Relaxed crystal structures

Lu2ZnO4 (P63/mmc), relaxed in r2SCAN:
{"group": "P6_3/mmc", "cell": {"a": 3.396, "c": 18.653}, "sites": [["Lu", "4f", "1/3", "2/3", 0.5799], ["Zn", "2c", "1/3", "2/3", 0.25], ["O", "2a", 0, 0, 0], ["O", "2b", 0, 0, 0.25], ["O", "4f", "1/3", "2/3", 0.1189]]}

Lu2ZnO4 (Pnma), relaxed in r2SCAN:
{"group": "Pnma", "cell": {"a": 10.955, "b": 6.486, "c": 5.246}, "sites": [["Lu", "4a", 0, 0, 0], ["Lu", "4c", 0.2787, 0.25, 0.9885], ["Zn", "4c", 0.1024, 0.25, 0.4412], ["O", "4c", 0.0919, 0.25, 0.798], ["O", "4c", 0.4365, 0.25, 0.2419], ["O", "8d", 0.1684, 0.014, 0.2433]]}

Lu2ZnO4 (Pnma), relaxed in r2SCAN:
{"group": "Pnma", "cell": {"a": 10.551, "b": 3.398, "c": 10.748}, "sites": [["Lu", "4c", 0.1106, 0.25, 0.0857], ["Lu", "4c", 0.1287, 0.25, 0.7122], ["Zn", "4c", 0.1454, 0.25, 0.4075], ["O", "4c", 0.0246, 0.25, 0.8912], ["O", "4c", 0.2373, 0.25, 0.2522], ["O", "4c", 0.2576, 0.25, 0.5401], ["O", "4c", 0.4795, 0.25, 0.1435]]}

Lu2ZnO4 (Cmc21), relaxed in r2SCAN:
{"group": "Cmc2_1", "cell": {"a": 3.144, "b": 10.211, "c": 10.365}, "sites": [["Lu", "4a", 0, 0.3842, 0.26], ["Lu", "4a", 0, 0.1367, 0.063], ["Zn", "4a", 0, 0.1267, 0.4212], ["O", "4a", 0, 0.0337, 0.2466], ["O", "4a", 0, 0.4848, 0.4773], ["O", "4a", 0, 0.2127, 0.6119], ["O", "4a", 0, 0.2322, 0.8728]]}

Lu2ZnO4 (P-3m1), relaxed in r2SCAN:
{"group": "P-3m1", "cell": {"a": 6.474, "c": 5.215}, "sites": [["Lu", "3e", 0.5, 0, 0], ["Lu", "1b", 0, 0, 0.5], ["Zn", "2d", "1/3", "2/3", 0.5612], ["O", "2d", "1/3", "2/3", 0.2041], ["O", "6i", 0.1753, 0.8247, 0.7452]]}

Lu2ZnO4 (Fddd), relaxed in r2SCAN:
{"group": "Fddd", "origin": 2, "cell": {"a": 6.488, "b": 10.76, "c": 10.491}, "sites": [["Zn", "8a", 0.125, 0.125, 0.125], ["Lu", "16g", 0.125, 0.125, 0.4281], ["O", "32h", 0.9467, 0.0559, 0.2566]]}

Lu2ZnO4 (Pmn21), relaxed in r2SCAN:
{"group": "Pmn2_1", "cell": {"a": 3.318, "b": 10.771, "c": 5.265}, "sites": [["Lu", "2a", 0, 0.5989, 0.0322], ["Lu", "2a", 0, 0.1077, 0.545], ["Zn", "2a", 0, 0.7758, 0.5951], ["O", "2a", 0, 0.9443, 0.7841], ["O", "2a", 0, 0.468, 0.7324], ["O", "2a", 0, 0.7923, 0.2364], ["O", "2a", 0, 0.2821, 0.2922]]}

Lu2ZnO4 (Pmc21), relaxed in r2SCAN:
{"group": "Pmc2_1", "cell": {"a": 3.302, "b": 5.263, "c": 10.797}, "sites": [["Lu", "2a", 0, 0.749, 0.851], ["Lu", "2b", 0.5, 0.7681, 0.1422], ["Zn", "2a", 0, 0.3125, 0.0293], ["O", "2a", 0, 0.509, 0.1908], ["O", "2b", 0.5, 0.9594, 0.7842], ["O", "2a", 0, 0.9532, 0.0356], ["O", "2b", 0.5, 0.5088, 0.9599]]}

Lu2ZnO4 (Imm2), relaxed in r2SCAN:
{"group": "Imm2", "cell": {"a": 11.961, "b": 12.79, "c": 3.417}, "sites": [["Lu", "4c", 0.2741, 0, 0], ["Lu", "8e", 0.1351, 0.1928, 0.492], ["Zn", "2a", 0, 0, 0.868], ["Zn", "4d", 0, 0.3889, 0.9927], ["O", "4c", 0.1444, 0, 0.5081], ["O", "4c", 0.385, 0, 0.5006], ["O", "4d", 0, 0.1482, 0.9892], ["O", "4d", 0, 0.3147, 0.4922], ["O", "8e", 0.2453, 0.1682, 0.9937]]}
